Computed properties of Pb3SiSe (P3m1)

Pb3SiSe was derived from Sr3GeSe (P3m1; itself a randomly generated crystal) by replacing Ge by Si, then replacing Sr by Pb.

The DFT code relaxed the cell in PBE, with the DFT code's soft PAW datasets, plane waves to 420 eV, Gaussian smearing of 0.1 eV. A copy was also relaxed with the machine-learned potential PET-OMat-S and r2SCAN.

Computing times, on virtual CPUs of a shared Intel Xeon (Granite Rapids) server
Method | k-points | One run
PBE | 8×8×4 | 21 s on 1 CPU
r2SCAN | 8×8×4 | 48 s on 1 CPU
PET-OMat-S | n/a | under 1 s on 1 CPU
One run is the wall time to compute the 5-atom cell from scratch, at fixed geometry with those k-points, plus any analysis of its bands, orbitals and charges, which differs between methods.

The cell's proportions changed by 36% as it relaxed. The density of states is a broadened average over interpolated bands, and can be 20% or more from the value at the Fermi level itself.

Property | PBE | PET-OMat-S | r2SCAN
Formation energy (eV/atom) | 0.026 | 0.014 | −0.023
Volume per atom (Å³) | 31.53 | 31.00 | 30.77
Bulk modulus (GPa) | 20 | 26 | n/a
Density of states at E_F (states/eV per atom) | 0.36 | n/a | 0.34
Shear modulus (GPa) | 6 | 9 | n/a
Highest phonon at Γ (cm⁻¹) | 207 | 212 | n/a

It has no band gap in PBE, and the states at the Fermi level are mainly Pb p and Si p.

At 0 K, PBE finds no imaginary vibration at the zone centre. In PBE it is unstable against its elements.

The crystal is trigonal (P3m1). Its primitive cell in extended XYZ format, in Å:
5
Lattice="4.3164 0 0 -2.1582 3.7381 0 0 0 9.7694" pbc="T T T"
Si 0 0 3.374
Se 0 2.492 9.177
Pb 2.158 1.246 1.905
Pb 0 2.492 4.759
Pb 2.158 1.246 7.674